Relaxed structures from a DFT study of gaseous ReOF2; name: difluorooxorhenium

They can include metastable forms and fragments. An ion may have rearranged or come apart. Learned potentials proposed many of the starting structures.

The neutral form of ReOF2 (2 F, 1 O and 1 Re atoms, doublet), relaxed in ωB97X-D3(BJ):
4
pbc="F F F"
Re -0.012 -0.004 -0.062
O -0.324 -0.115 -1.675
F 1.283 1.143 0.578
F -0.946 -1.025 1.159

The cation of ReOF2 (2 F, 1 O and 1 Re atoms, charge +1, triplet), relaxed in ωB97X-D3(BJ):
4
pbc="F F F"
Re -0.008 -0.004 -0.044
O -0.296 -0.138 -1.644
F 1.257 1.141 0.555
F -0.954 -0.999 1.133

The anion of ReOF2 (2 F, 1 O and 1 Re atoms, charge -1, triplet), relaxed in ωB97X-D3(BJ):
4
pbc="F F F"
Re -0.049 0.004 -0.303
O -0.345 0.054 -1.982
F 1.28 0.63 0.974
F -0.886 -0.688 1.312
